Relaxed point defects in BeCdSi2As4 (I-4)

Each is one defect in a periodic cell, named by the atoms that it adds and removes. Nearby atoms may have rearranged, and its site needn't be the most stable one. Unless it was free, the lattice is the bulk crystal's, which may come from another functional.

One interstitial Si atom (As24Be6Cd6Si13, charge +3, atomic moments summing to 0.5 μB), relaxed in r2SCAN:
49
Lattice="2.7971 -8.3914 -5.4631 2.7971 8.3914 -5.4631 8.3914 -2.7971 5.4631" pbc="T T T"
Be 5.593 0.007 -10.893
Cd 5.567 -2.632 -8.287
Cd 5.545 2.744 -8.169
Si 8.377 -0.008 -8.081
As 7.07 -4.299 -6.749
As 4.068 -1.349 -6.673
As 9.698 -1.328 -6.705
As 7.125 1.363 -6.681
As 4.073 4.266 -6.704
Si 5.378 -5.582 -5.501
Be 8.375 -2.681 -5.475
Si 5.598 0.013 -5.46
Si 11.173 0.01 -5.42
Be 2.84 2.816 -5.45
Si 8.393 -5.604 -5.232
As 6.805 -7.178 -4.336
As 9.952 -4.028 -4.276
As 6.964 4.1 -4.252
As 4.161 -4.069 -4.192
As 6.875 -1.552 -4.217
As 12.467 -1.576 -4.197
As 4.253 1.511 -4.234
As 9.859 1.563 -4.192
As 4.355 7.188 -4.236
Si 5.618 2.807 -2.858
Si 5.552 -2.821 -2.754
Cd 8.481 -0.124 -2.843
Cd 2.771 0.006 -2.765
Cd 8.404 5.584 -2.721
Si 11.21 -2.753 -2.598
Cd 8.381 -5.599 -2.521
As 4.305 -1.465 -1.321
As 1.188 1.414 -1.302
As 6.942 1.497 -1.285
As 10 4.172 -1.276
As 9.939 -7.096 -1.228
As 6.813 -4.099 -1.248
As 9.907 -1.443 -1.187
Be 5.603 -0.131 -0.06
Be 5.611 -5.588 0.015
Be 11.154 -5.576 0.015
Si 2.822 -2.793 -0.034
Si 8.371 -2.799 0.015
Si 8.596 2.79 -0.009
As 9.707 -4.325 1.232
As 7.04 -1.269 1.242
As 9.799 1.232 1.302
Si 8.432 -5.592 2.74
Si 8.361 -0.007 2.714

One interstitial Si atom (As24Be6Cd6Si13, charge +1, atomic moments summing to 0.5 μB), loosely relaxed in r2SCAN:
49
Lattice="2.7971 -8.3914 -5.4631 2.7971 8.3914 -5.4631 8.3914 -2.7971 5.4631" pbc="T T T"
Cd 5.659 -2.761 -8.185
Cd 5.611 2.796 -8.157
As 7.148 -4.239 -6.684
As 4.1 -1.331 -6.717
As 9.692 -1.321 -6.684
As 7.156 1.356 -6.683
As 4.092 4.28 -6.688
Si 5.561 -5.507 -5.455
Be 2.825 -2.777 -5.481
Be 8.399 -2.764 -5.455
Si 5.624 0.002 -5.456
Be 2.885 2.774 -5.458
Be 2.838 -8.348 -5.423
Si 11.195 0.022 -5.42
Be 8.374 2.795 -5.382
As 6.911 -7.088 -4.248
As 4.215 -4.037 -4.2
As 9.89 -4.001 -4.199
As 6.923 -1.551 -4.212
As 12.544 -1.511 -4.192
As 4.295 1.521 -4.205
As 9.878 1.555 -4.165
As 6.922 4.095 -4.174
As 4.313 7.183 -4.187
Cd 8.469 -0.098 -2.779
Si 5.637 -8.369 -2.668
Si 5.551 -2.757 -2.73
Si 11.233 -2.766 -2.691
Cd 2.749 0.058 -2.747
Si 5.573 2.832 -2.723
Cd 8.411 5.599 -2.697
Cd 8.249 -5.37 -2.592
As 6.959 1.482 -1.357
As 9.898 -7.027 -1.274
As 4.277 -1.43 -1.282
As 9.964 -1.468 -1.216
As 1.267 1.505 -1.218
As 9.984 4.183 -1.229
As 6.747 -4.033 -1.147
Be 5.635 -0.115 -0.055
Si 8.476 -2.853 0.02
Si 2.801 -2.77 0.026
Si 8.465 2.788 0.046
As 7.134 -1.337 1.234
As 9.865 1.24 1.247
As 9.783 -4.377 1.253
Si 6.717 1.405 1.264
Si 8.436 0.026 2.713
Si 8.43 -5.571 2.773

As in place of one Be atom (As25Be5Cd6Si12, charge +3), relaxed in r2SCAN:
48
Lattice="2.7971 -8.3914 -5.4631 2.7971 8.3914 -5.4631 8.3914 -2.7971 5.4631" pbc="T T T"
Cd 5.493 -2.863 -8.13
As 7.15 -4.239 -6.721
As 4.062 -1.334 -6.686
As 9.63 -1.334 -6.716
As 7.117 1.351 -6.67
As 4.033 4.26 -6.705
Be 2.804 -2.809 -5.467
Si 5.647 -5.54 -5.412
Be 8.37 -2.771 -5.437
Si 5.587 -0.001 -5.439
As 6.93 -7.13 -4.22
As 4.268 -4.045 -4.22
As 9.85 -4.045 -4.221
As 6.913 -1.529 -4.204
As 9.844 1.513 -4.212
As 4.266 1.561 -4.214
As 6.921 4.034 -4.216
As 12.444 -1.393 -4.068
As 4.327 7.001 -4.071
Cd 2.878 -0.126 -2.835
Si 5.613 -8.306 -2.678
Cd 8.405 -5.601 -2.741
Cd 2.887 -5.522 -2.666
Si 11.158 -2.852 -2.678
Si 5.616 -2.81 -2.725
Cd 8.386 -0.023 -2.736
Si 5.593 2.793 -2.709
As 1.433 1.518 -1.427
As 9.779 4.063 -1.409
As 9.944 -7.069 -1.262
As 6.87 -4.154 -1.267
As 4.357 -1.475 -1.254
As 9.925 -1.457 -1.255
As 6.859 1.45 -1.266
Si 8.351 -8.344 -0.071
Si 2.846 -2.843 -0.061
Be 5.618 -5.579 0.01
Si 8.39 -2.815 -0.041
As 0.009 0.004 -0.011
Be 5.594 -0.003 -0.002
Be 11.178 -0.016 0.003
Si 8.326 2.758 0.053
As 9.717 -4.346 1.201
As 7.067 -1.283 1.198
As 9.715 1.25 1.234
Cd 5.518 -2.7 2.638
Si 8.441 -5.624 2.675
Si 8.337 0.007 2.681

As in place of one Cd atom (As25Be6Cd5Si12, charge +3), relaxed in r2SCAN:
48
Lattice="2.7971 -8.3914 -5.4631 2.7971 8.3914 -5.4631 8.3914 -2.7971 5.4631" pbc="T T T"
Cd 5.604 -2.806 -8.205
As 7.073 1.364 -6.797
As 4.095 4.208 -6.8
As 7.112 -4.249 -6.702
As 4.055 -1.39 -6.704
As 9.616 -1.301 -6.702
Si 5.614 -5.65 -5.481
Be 8.377 -2.799 -5.46
Si 5.494 -0.01 -5.451
As 9.958 -3.988 -4.282
As 6.847 -1.58 -4.262
As 9.792 1.507 -4.251
As 6.983 -7.093 -4.217
As 4.245 -4.083 -4.156
As 12.537 -1.523 -4.164
As 4.238 1.527 -4.191
As 6.919 4.054 -4.18
As 4.275 7.086 -4.238
Si 5.627 -8.384 -2.82
As 2.795 -5.602 -2.768
Cd 8.453 -5.515 -2.772
Cd 8.338 -0.051 -2.762
Cd 2.779 -0.025 -2.725
Si 5.577 2.783 -2.704
Cd 8.406 5.59 -2.715
Si 5.585 -2.775 -2.638
Si 11.175 -2.815 -2.635
As 9.944 -7.036 -1.292
As 6.893 -4.124 -1.26
As 9.889 -1.453 -1.254
As 1.268 1.459 -1.254
As 6.875 1.456 -1.263
As 4.342 -1.415 -1.225
As 9.978 4.086 -1.242
Si 8.376 -8.318 -0.05
Be 11.122 -5.605 0.02
Be 5.578 -5.522 -0.016
Si 2.875 -2.799 -0.003
Si 8.375 -2.776 0.02
Be 11.186 -0.066 -0.002
Be 0.073 -0.01 -0.002
Be 5.642 0.019 0.023
Si 8.421 2.769 -0.024
As 9.712 -4.318 1.235
As 9.757 1.264 1.232
As 7.061 -1.259 1.28
Si 8.367 -5.595 2.642
Si 8.426 -0.001 2.725

Be in place of one As atom (As23Be7Cd6Si12, charge +1), loosely relaxed in r2SCAN:
48
Lattice="2.7971 -8.3914 -5.4631 2.7971 8.3914 -5.4631 8.3914 -2.7971 5.4631" pbc="T T T"
Si 8.406 -0.041 -8.179
Cd 5.705 -2.872 -8.109
As 4.036 -1.352 -6.759
As 7.124 1.318 -6.752
As 4.018 4.228 -6.766
As 7.398 -4.481 -6.678
As 9.685 -1.354 -6.723
Si 5.648 -5.668 -5.509
Be 2.809 -2.826 -5.478
Si 5.573 -0.042 -5.535
Si 5.523 5.549 -5.502
Be 2.815 -8.378 -5.44
Be 8.456 -2.752 -5.415
Si 11.151 -0.001 -5.429
As 4.163 1.466 -4.373
As 4.334 -4.099 -4.285
As 6.931 4.048 -4.299
As 6.969 -7.169 -4.202
As 9.898 -3.997 -4.168
As 6.927 -1.472 -4.18
As 12.522 -1.503 -4.21
As 9.781 1.527 -4.155
As 4.268 7.092 -4.196
Si 5.628 2.604 -3.006
Cd 2.829 -5.57 -2.767
Cd 8.456 -5.594 -2.759
Si 5.626 -2.842 -2.766
Cd 2.785 -0.027 -2.779
Si 11.175 -2.709 -2.71
Si 11.159 2.813 -2.74
Cd 8.383 5.548 -2.75
Cd 8.014 0.324 -2.572
As 6.883 -4.166 -1.29
As 4.27 -1.557 -1.319
As 9.781 -1.356 -1.322
As 1.286 1.431 -1.276
As 9.901 -7.076 -1.228
Be 6.724 2.214 -1.162
As 9.958 4.167 -1.241
Si 8.401 -2.825 -0.051
Be 5.612 -5.609 -0.043
Be 11.095 0.023 -0.05
Si 8.43 2.849 0.054
Be 5.342 -0.417 0.234
As 9.712 -4.363 1.218
As 7.101 -1.295 1.232
As 9.749 1.279 1.321
Si 8.385 0.003 2.755

Be in place of one As atom (As23Be7Cd6Si12, charge -1), loosely relaxed in r2SCAN:
48
Lattice="2.7971 -8.3914 -5.4631 2.7971 8.3914 -5.4631 8.3914 -2.7971 5.4631" pbc="T T T"
Cd 5.707 -2.888 -8.137
As 7.356 -4.455 -6.681
As 4.062 -1.354 -6.746
As 9.671 -1.352 -6.707
As 7.153 1.321 -6.749
As 4.048 4.264 -6.747
Si 5.661 -5.656 -5.509
Si 5.591 -0.023 -5.508
Be 2.832 -8.383 -5.444
Be 8.439 -2.796 -5.418
Si 11.117 0.012 -5.391
As 7.024 -7.185 -4.293
As 4.318 -4.118 -4.269
As 4.277 1.552 -4.317
As 6.95 4.129 -4.32
As 9.901 -4.027 -4.183
As 6.944 -1.499 -4.181
As 12.514 -1.51 -4.201
As 4.288 7.108 -4.197
As 9.7 1.461 -4.046
Si 5.815 2.663 -2.924
Cd 8.427 -5.611 -2.776
Si 5.602 -2.833 -2.761
Cd 2.837 0.009 -2.817
Si 5.659 -8.401 -2.747
Cd 2.816 -5.585 -2.738
Si 11.17 -2.739 -2.706
Si 11.141 2.801 -2.724
Cd 8.404 5.556 -2.718
Cd 7.782 0.157 -2.286
As 6.893 -4.161 -1.285
As 4.35 -1.458 -1.32
As 9.828 -1.38 -1.28
As 1.297 1.432 -1.283
As 9.889 -7.088 -1.229
As 9.959 4.16 -1.21
Be 6.577 1.898 -1.04
Be 5.764 -0.022 -0.173
Si 2.799 -2.767 -0.08
Si 8.345 2.808 -0.056
Be 5.628 -5.598 0.002
Be 11.194 -5.629 -0.013
Si 8.412 -2.815 -0.011
Be 11.143 0.023 -0.009
As 9.713 -4.372 1.237
As 7.066 -1.308 1.247
As 9.722 1.293 1.292
Si 8.388 -0.018 2.734

Be in place of one As atom (As23Be7Cd6Si12, charge -3), loosely relaxed in r2SCAN:
48
Lattice="2.7971 -8.3914 -5.4631 2.7971 8.3914 -5.4631 8.3914 -2.7971 5.4631" pbc="T T T"
Cd 5.551 -2.77 -8.248
As 7.112 -4.195 -6.773
As 4.032 -1.317 -6.733
As 9.657 -1.321 -6.737
As 7.101 1.323 -6.715
As 4.032 4.25 -6.721
Si 5.669 -5.595 -5.52
Be 2.818 -2.833 -5.487
Be 8.38 -2.778 -5.439
Si 5.547 0.008 -5.437
Be 8.368 2.78 -5.41
As 7.034 -7.17 -4.327
As 9.914 -4.039 -4.268
As 4.307 -4.101 -4.232
As 6.947 -1.475 -4.174
As 12.512 -1.518 -4.212
As 4.246 1.584 -4.214
As 6.866 4.044 -4.203
As 4.293 7.145 -4.23
As 9.761 1.438 -4.108
Si 5.631 -8.333 -2.753
Cd 8.441 -5.581 -2.828
Cd 2.821 -0.019 -2.779
Cd 2.795 -5.584 -2.734
Si 5.618 -2.81 -2.741
Si 11.134 -2.766 -2.733
Si 11.135 2.786 -2.72
Cd 8.382 5.541 -2.731
Si 5.649 2.71 -2.636
Cd 8.075 0.174 -2.364
As 9.943 -7.069 -1.294
As 6.874 -4.189 -1.266
As 4.344 -1.478 -1.275
As 9.878 -1.438 -1.267
As 1.293 1.45 -1.274
Be 6.692 1.595 -1.188
As 9.912 4.11 -1.215
Be 5.762 -0.043 -0.155
Si 8.252 2.622 -0.208
Si 8.368 -8.361 0.007
Si 2.8 -2.811 -0.03
Si 8.413 -2.832 -0.013
Be 0.005 -0.004 -0.007
Be 11.145 -0.017 0.021
As 9.717 -4.392 1.242
As 9.698 1.288 1.202
As 7.08 -1.327 1.257
Si 8.43 -0.007 2.7

Be in place of one As atom (As23Be7Cd6Si12, charge -2, atomic moments summing to 0.5 μB), loosely relaxed in r2SCAN:
48
Lattice="2.7971 -8.3914 -5.4631 2.7971 8.3914 -5.4631 8.3914 -2.7971 5.4631" pbc="T T T"
Cd 5.586 -2.757 -8.211
As 7.157 -4.22 -6.774
As 4.034 -1.313 -6.718
As 9.669 -1.323 -6.73
As 7.139 1.327 -6.728
As 4.041 4.256 -6.719
Be 2.836 -8.371 -5.459
Si 5.688 -5.602 -5.528
Be 2.816 -2.842 -5.477
Be 8.401 -2.783 -5.456
Si 5.573 0.007 -5.458
Si 11.139 0.023 -5.416
Be 8.394 2.785 -5.416
As 7.075 -7.175 -4.358
As 4.312 -4.124 -4.247
As 9.9 -4.035 -4.236
As 6.943 -1.503 -4.19
As 12.517 -1.51 -4.205
As 4.273 1.58 -4.238
As 6.901 4.078 -4.235
As 4.309 7.146 -4.222
As 9.722 1.439 -4.054
Si 5.668 -8.342 -2.769
Cd 8.432 -5.599 -2.802
Si 5.616 -2.842 -2.757
Cd 2.834 -0.011 -2.796
Cd 2.806 -5.585 -2.724
Si 11.155 -2.757 -2.726
Si 5.694 2.734 -2.71
Si 11.138 2.788 -2.709
Cd 8.396 5.547 -2.717
Cd 7.932 0.073 -2.304
As 9.915 -7.081 -1.258
As 6.89 -4.183 -1.263
As 4.359 -1.484 -1.306
As 9.871 -1.428 -1.262
As 1.311 1.457 -1.28
As 9.949 4.144 -1.202
Be 6.707 1.707 -1.133
Be 5.826 -0.077 -0.209
Si 8.311 2.737 -0.111
Si 2.81 -2.793 -0.044
Si 8.43 -2.84 0.003
Be 11.153 0 0.023
As 9.726 -4.402 1.253
As 7.087 -1.334 1.258
As 9.716 1.304 1.256
Si 8.417 -0.011 2.715

Be in place of one Si atom (As24Be7Cd6Si11, charge -2), relaxed in r2SCAN:
48
Lattice="2.7971 -8.3914 -5.4631 2.7971 8.3914 -5.4631 8.3914 -2.7971 5.4631" pbc="T T T"
Be 5.599 -0.002 -10.89
Cd 5.522 -2.753 -8.145
Si 8.382 0.047 -8.146
Cd 5.665 2.74 -8.142
As 7.121 -4.249 -6.732
As 9.663 -1.345 -6.717
As 4.078 4.254 -6.719
As 4.089 -1.269 -6.629
As 7.112 1.266 -6.632
Si 5.593 -5.581 -5.473
Be 2.825 -2.773 -5.496
Be 5.597 -0.001 -5.465
Be 8.379 2.772 -5.497
Be 8.356 -2.787 -5.413
Si 11.186 -0.02 -5.449
Be 2.824 2.779 -5.415
As 6.848 -1.516 -4.3
As 4.327 1.503 -4.308
As 6.92 -7.135 -4.227
As 4.256 -4.075 -4.203
As 9.857 -4.061 -4.218
As 12.514 -1.542 -4.172
As 9.854 1.518 -4.2
As 6.917 4.058 -4.214
As 4.275 7.121 -4.177
Si 5.644 -2.783 -2.767
Cd 8.34 -0.081 -2.797
Cd 2.845 0.062 -2.798
Si 5.531 2.778 -2.772
Cd 8.386 -5.601 -2.744
Si 11.204 -2.852 -2.679
Si 11.2 2.79 -2.724
Cd 8.39 5.583 -2.739
As 6.859 -4.135 -1.252
As 4.333 -1.461 -1.291
As 9.924 -1.449 -1.264
As 1.269 1.447 -1.256
As 6.859 1.464 -1.304
As 9.917 -7.066 -1.246
As 9.929 4.123 -1.247
Si 2.805 -2.782 -0.005
Si 8.401 -2.796 -0.019
Be 5.596 0.009 -0.025
Si 8.368 2.788 -0.011
As 7.061 -1.269 1.243
As 9.715 1.269 1.248
As 9.724 -4.324 1.254
Si 8.391 -0.002 2.74

Be in place of one Si atom (As24Be7Cd6Si11, charge -1, atomic moments summing to 0.6 μB), relaxed in r2SCAN:
48
Lattice="2.7971 -8.3914 -5.4631 2.7971 8.3914 -5.4631 8.3914 -2.7971 5.4631" pbc="T T T"
Be 5.602 0 -10.899
Cd 5.526 -2.748 -8.137
Cd 5.665 2.743 -8.133
As 7.126 -4.248 -6.726
As 9.647 -1.333 -6.711
As 4.072 4.249 -6.709
As 4.062 -1.257 -6.608
As 7.129 1.249 -6.615
Si 5.593 -5.583 -5.483
Be 2.816 -2.782 -5.495
Be 5.599 -0.001 -5.485
Si 11.191 -0.014 -5.459
Be 8.362 -2.784 -5.427
Be 2.818 2.786 -5.42
As 6.867 -1.505 -4.285
As 4.316 1.493 -4.303
As 6.928 -7.125 -4.233
As 4.257 -4.084 -4.201
As 9.845 -4.073 -4.228
As 12.524 -1.536 -4.176
As 9.851 1.511 -4.198
As 6.92 4.067 -4.212
As 4.264 7.12 -4.18
Si 5.639 -2.78 -2.776
Cd 8.354 -0.075 -2.776
Cd 2.846 0.058 -2.782
Si 5.537 2.779 -2.788
Si 5.586 -8.341 -2.716
Cd 8.384 -5.6 -2.737
Si 11.204 -2.856 -2.721
Cd 8.39 5.588 -2.732
As 4.336 -1.463 -1.28
As 1.265 1.448 -1.256
As 6.851 1.463 -1.294
As 9.92 -7.064 -1.246
As 6.853 -4.138 -1.25
As 9.946 -1.472 -1.246
As 9.931 4.128 -1.243
Be 5.58 -5.614 -0.036
Si 2.803 -2.784 -0.008
Si 8.396 -2.805 -0.019
Be 5.597 0.005 -0.023
Si 8.371 2.788 -0.022
As 7.059 -1.272 1.244
As 9.73 -4.322 1.263
As 9.714 1.28 1.259
Si 8.401 -5.601 2.729
Si 8.389 -0.005 2.733

Cd in place of one As atom (As23Be6Cd7Si12, charge +1), loosely relaxed in r2SCAN:
48
Lattice="2.7971 -8.3914 -5.4631 2.7971 8.3914 -5.4631 8.3914 -2.7971 5.4631" pbc="T T T"
Si 8.402 -0.008 -8.178
Cd 5.738 -2.768 -8.033
As 7.292 -4.369 -6.694
As 4.036 -1.312 -6.74
As 9.686 -1.323 -6.722
As 7.122 1.341 -6.736
As 4.004 4.231 -6.742
Be 2.846 -8.337 -5.451
Si 5.622 -5.595 -5.521
Be 8.458 -2.796 -5.454
Si 5.557 0.009 -5.519
Si 5.505 5.529 -5.456
As 4.277 -4.085 -4.261
As 6.861 -1.55 -4.262
As 4.18 1.521 -4.342
As 6.941 -7.123 -4.218
As 9.929 -4 -4.185
As 12.53 -1.485 -4.22
As 9.84 1.594 -4.214
As 6.909 4.03 -4.217
As 4.269 7.128 -4.199
Cd 8.395 -0.061 -2.89
Si 5.565 2.632 -2.859
Cd 8.447 -5.563 -2.78
Si 5.584 -2.837 -2.757
Cd 2.794 0.013 -2.785
Cd 2.807 -5.567 -2.743
Si 11.196 -2.711 -2.721
As 9.917 -7.036 -1.258
As 6.863 -4.149 -1.292
As 4.217 -1.575 -1.309
As 1.292 1.467 -1.282
As 10 4.229 -1.259
As 9.866 -1.405 -1.248
Cd 6.822 1.425 -0.952
Si 8.392 -8.362 0.003
Be 5.575 -5.575 -0.025
Be 11.193 -5.583 -0.015
Si 8.377 -2.814 -0.046
Be 11.113 0.053 -0.001
Si 8.581 2.883 0.125
Be 5.252 -0.412 0.222
As 9.713 -4.325 1.226
As 7.108 -1.19 1.179
As 9.882 1.331 1.401
Si 8.39 -5.55 2.738
Cd 5.594 -2.791 2.692
Si 8.432 0.065 2.742

Cd in place of one As atom (As23Be6Cd7Si12, charge +3), relaxed in r2SCAN:
48
Lattice="2.7971 -8.3914 -5.4631 2.7971 8.3914 -5.4631 8.3914 -2.7971 5.4631" pbc="T T T"
Si 8.388 0.002 -8.179
Cd 5.712 -2.748 -8.073
As 7.241 -4.354 -6.684
As 4.036 -1.32 -6.71
As 9.672 -1.309 -6.723
As 7.121 1.355 -6.745
As 4.004 4.23 -6.719
Si 5.587 -5.613 -5.496
Be 2.8 -2.795 -5.459
Be 8.452 -2.786 -5.486
Si 5.61 0.004 -5.529
Si 5.51 5.561 -5.482
Be 2.834 -8.305 -5.427
As 4.265 -4.087 -4.25
As 6.879 -1.573 -4.256
As 4.256 1.506 -4.276
As 6.928 -7.123 -4.211
As 9.907 -4.031 -4.221
As 12.51 -1.483 -4.223
As 9.838 1.602 -4.218
As 6.946 4.075 -4.249
As 4.263 7.132 -4.213
Cd 8.475 -0.106 -2.92
Si 5.562 2.799 -2.878
Cd 8.437 -5.585 -2.768
Si 5.59 -2.845 -2.759
Cd 2.778 0.029 -2.785
Cd 2.795 -5.567 -2.738
Si 11.22 -2.749 -2.742
As 6.863 -4.155 -1.296
As 4.23 -1.553 -1.334
As 1.277 1.458 -1.281
As 9.998 4.233 -1.295
As 9.903 -7.026 -1.231
As 9.887 -1.449 -1.232
Cd 6.849 1.355 -0.963
Si 8.373 -8.356 0.005
Be 5.586 -5.573 -0.041
Si 8.373 -2.839 -0.04
Be 11.147 0.013 -0.01
Si 8.679 2.968 0.163
Be 5.215 -0.444 0.286
As 9.722 -4.328 1.239
As 7.11 -1.19 1.169
As 9.799 1.269 1.354
Si 8.407 -5.572 2.727
Cd 5.572 -2.749 2.697
Si 8.374 0.045 2.782

Cd in place of one As atom (As23Be6Cd7Si12, charge -1), relaxed in r2SCAN:
48
Lattice="2.7971 -8.3914 -5.4631 2.7971 8.3914 -5.4631 8.3914 -2.7971 5.4631" pbc="T T T"
Cd 5.709 -2.846 -8.058
Si 8.356 0.031 -8.137
As 7.322 -4.409 -6.691
As 4.021 -1.327 -6.741
As 9.628 -1.302 -6.672
As 7.071 1.35 -6.685
As 3.981 4.27 -6.735
Si 5.663 -5.61 -5.463
Si 5.505 0.019 -5.486
Be 2.84 -8.315 -5.395
Be 8.423 -2.802 -5.422
Si 11.136 0.051 -5.419
As 4.172 1.589 -4.331
As 6.879 4.168 -4.311
As 6.938 -7.176 -4.175
As 4.29 -4.077 -4.233
As 9.914 -4.011 -4.177
As 6.851 -1.525 -4.234
As 12.486 -1.466 -4.175
As 9.78 1.613 -4.163
As 4.235 7.142 -4.163
Si 5.712 2.684 -2.967
Cd 8.416 -5.569 -2.77
Cd 2.798 0.073 -2.77
Cd 8.225 0.065 -2.755
Cd 2.788 -5.543 -2.716
Si 5.557 -2.78 -2.717
Si 11.14 -2.709 -2.687
Cd 8.322 5.516 -2.637
As 6.856 -4.119 -1.28
As 4.25 -1.443 -1.281
As 9.892 -7.047 -1.233
As 9.81 -1.378 -1.237
As 1.29 1.485 -1.219
As 10.005 4.236 -1.168
Cd 6.61 1.506 -0.938
Si 2.71 -2.75 -0.068
Be 11.178 -5.593 0.007
Be 5.554 -5.519 -0.014
Si 8.348 -2.785 0.025
Be 11.085 0.052 -0.004
Be 5.473 -0.226 0.141
Si 8.509 2.848 0.052
As 9.717 -4.309 1.246
As 7.038 -1.35 1.369
As 9.785 1.29 1.384
Si 8.362 -5.512 2.76
Si 8.389 -0.001 2.772

Cd in place of one As atom (As23Be6Cd7Si12, charge -3), loosely relaxed in r2SCAN:
48
Lattice="2.7971 -8.3914 -5.4631 2.7971 8.3914 -5.4631 8.3914 -2.7971 5.4631" pbc="T T T"
Cd 5.691 -2.854 -8.169
Si 8.373 0.035 -8.154
As 4.079 -1.371 -6.78
As 7.229 -4.286 -6.705
As 9.621 -1.31 -6.685
As 7.08 1.338 -6.698
As 3.998 4.249 -6.748
Si 5.69 -5.593 -5.476
Be 2.858 -2.811 -5.488
Si 5.5 0.022 -5.473
Be 8.337 2.853 -5.456
Be 2.833 -8.312 -5.432
Be 8.406 -2.781 -5.434
As 9.919 -4.022 -4.254
As 6.885 -1.511 -4.266
As 4.156 1.638 -4.329
As 6.849 4.129 -4.264
As 6.982 -7.167 -4.197
As 4.309 -4.069 -4.224
As 12.481 -1.474 -4.197
As 9.787 1.567 -4.181
As 4.255 7.163 -4.21
Cd 8.479 -5.575 -2.782
Cd 2.839 0.043 -2.793
Si 5.62 2.714 -2.845
Cd 2.803 -5.561 -2.741
Si 5.61 -2.767 -2.727
Si 11.166 -2.795 -2.727
Cd 8.413 -0.067 -2.74
Cd 8.336 5.512 -2.654
As 10.006 -7.047 -1.267
As 6.875 -4.142 -1.277
As 4.304 -1.446 -1.267
As 9.928 -1.49 -1.246
Cd 6.73 1.266 -1.161
As 1.328 1.474 -1.242
As 9.999 4.195 -1.185
Si 2.734 -2.768 -0.082
Si 8.454 2.715 -0.097
Si 8.354 -8.318 -0.008
Si 8.395 -2.81 0.015
Be 11.088 0.042 -0.05
Be 5.54 -0.244 0.151
As 9.748 -4.355 1.236
As 9.787 1.281 1.261
As 7.09 -1.358 1.376
Si 8.362 -5.547 2.745
Si 8.473 0.023 2.74

Cd in place of one As atom (As23Be6Cd7Si12, charge +2, atomic moments summing to 0.5 μB), relaxed in r2SCAN:
48
Lattice="2.7971 -8.3914 -5.4631 2.7971 8.3914 -5.4631 8.3914 -2.7971 5.4631" pbc="T T T"
Si 8.396 -0.005 -8.179
Cd 5.719 -2.757 -8.06
As 7.257 -4.36 -6.691
As 4.035 -1.318 -6.724
As 9.678 -1.315 -6.72
As 7.123 1.345 -6.741
As 4.009 4.23 -6.731
Si 5.602 -5.605 -5.504
Be 2.8 -2.788 -5.465
Be 8.452 -2.793 -5.472
Si 5.582 0.009 -5.524
Si 5.508 5.548 -5.466
Be 2.836 -8.323 -5.442
As 4.272 -4.083 -4.253
As 6.87 -1.559 -4.261
As 4.217 1.515 -4.304
As 6.936 -7.124 -4.214
As 9.91 -4.018 -4.203
As 12.518 -1.485 -4.22
As 9.841 1.595 -4.216
As 6.931 4.056 -4.235
As 4.263 7.134 -4.207
Cd 8.44 -0.088 -2.908
Si 5.566 2.725 -2.868
Cd 8.438 -5.575 -2.77
Si 5.588 -2.838 -2.757
Cd 2.787 0.015 -2.78
Cd 2.802 -5.569 -2.742
Si 11.207 -2.735 -2.734
As 6.86 -4.153 -1.293
As 4.228 -1.563 -1.315
As 1.287 1.459 -1.281
As 10.003 4.237 -1.284
As 9.91 -7.026 -1.242
As 9.88 -1.426 -1.241
Cd 6.842 1.392 -0.968
Si 8.385 -8.36 0.002
Be 5.58 -5.578 -0.032
Si 8.375 -2.828 -0.048
Be 11.134 0.033 -0.006
Si 8.63 2.934 0.135
Be 5.243 -0.426 0.258
As 9.714 -4.325 1.233
As 7.115 -1.196 1.18
As 9.832 1.294 1.373
Si 8.399 -5.564 2.733
Cd 5.582 -2.769 2.697
Si 8.401 0.051 2.77

Cd in place of one As atom (As23Be6Cd7Si12, charge -2, atomic moments summing to 0.4 μB), loosely relaxed in r2SCAN:
48
Lattice="2.7971 -8.3914 -5.4631 2.7971 8.3914 -5.4631 8.3914 -2.7971 5.4631" pbc="T T T"
Cd 5.653 -2.822 -8.103
Si 8.358 0.043 -8.147
As 7.224 -4.29 -6.703
As 4.036 -1.325 -6.729
As 9.612 -1.301 -6.674
As 7.068 1.352 -6.689
As 3.973 4.275 -6.73
Si 5.663 -5.582 -5.476
Be 2.808 -2.796 -5.452
Si 5.509 0.029 -5.464
Be 2.83 -8.312 -5.406
Be 8.41 -2.789 -5.409
Si 11.137 0.067 -5.441
Be 8.324 2.875 -5.446
As 4.17 1.609 -4.308
As 6.832 4.146 -4.266
As 6.946 -7.151 -4.186
As 4.288 -4.068 -4.206
As 9.917 -4.018 -4.192
As 6.869 -1.503 -4.224
As 12.476 -1.468 -4.178
As 9.773 1.589 -4.166
As 4.237 7.154 -4.177
Si 5.639 2.716 -2.858
Cd 8.428 -5.565 -2.761
Cd 2.803 0.072 -2.763
Cd 2.776 -5.543 -2.714
Si 5.571 -2.762 -2.71
Si 11.143 -2.743 -2.688
Cd 8.316 0.013 -2.709
Si 11.132 2.872 -2.697
Cd 8.314 5.52 -2.644
As 6.847 -4.122 -1.259
As 4.267 -1.43 -1.264
As 9.94 -7.043 -1.245
As 9.869 -1.435 -1.229
As 1.289 1.491 -1.219
As 9.983 4.23 -1.16
Cd 6.692 1.364 -1.059
Si 2.72 -2.752 -0.069
Si 8.364 -2.789 0.031
Be 11.091 0.041 -0.009
Si 8.457 2.787 -0.022
Be 5.504 -0.213 0.143
As 9.716 -4.324 1.259
As 9.777 1.296 1.321
As 7.054 -1.347 1.381
Si 8.423 0.023 2.757
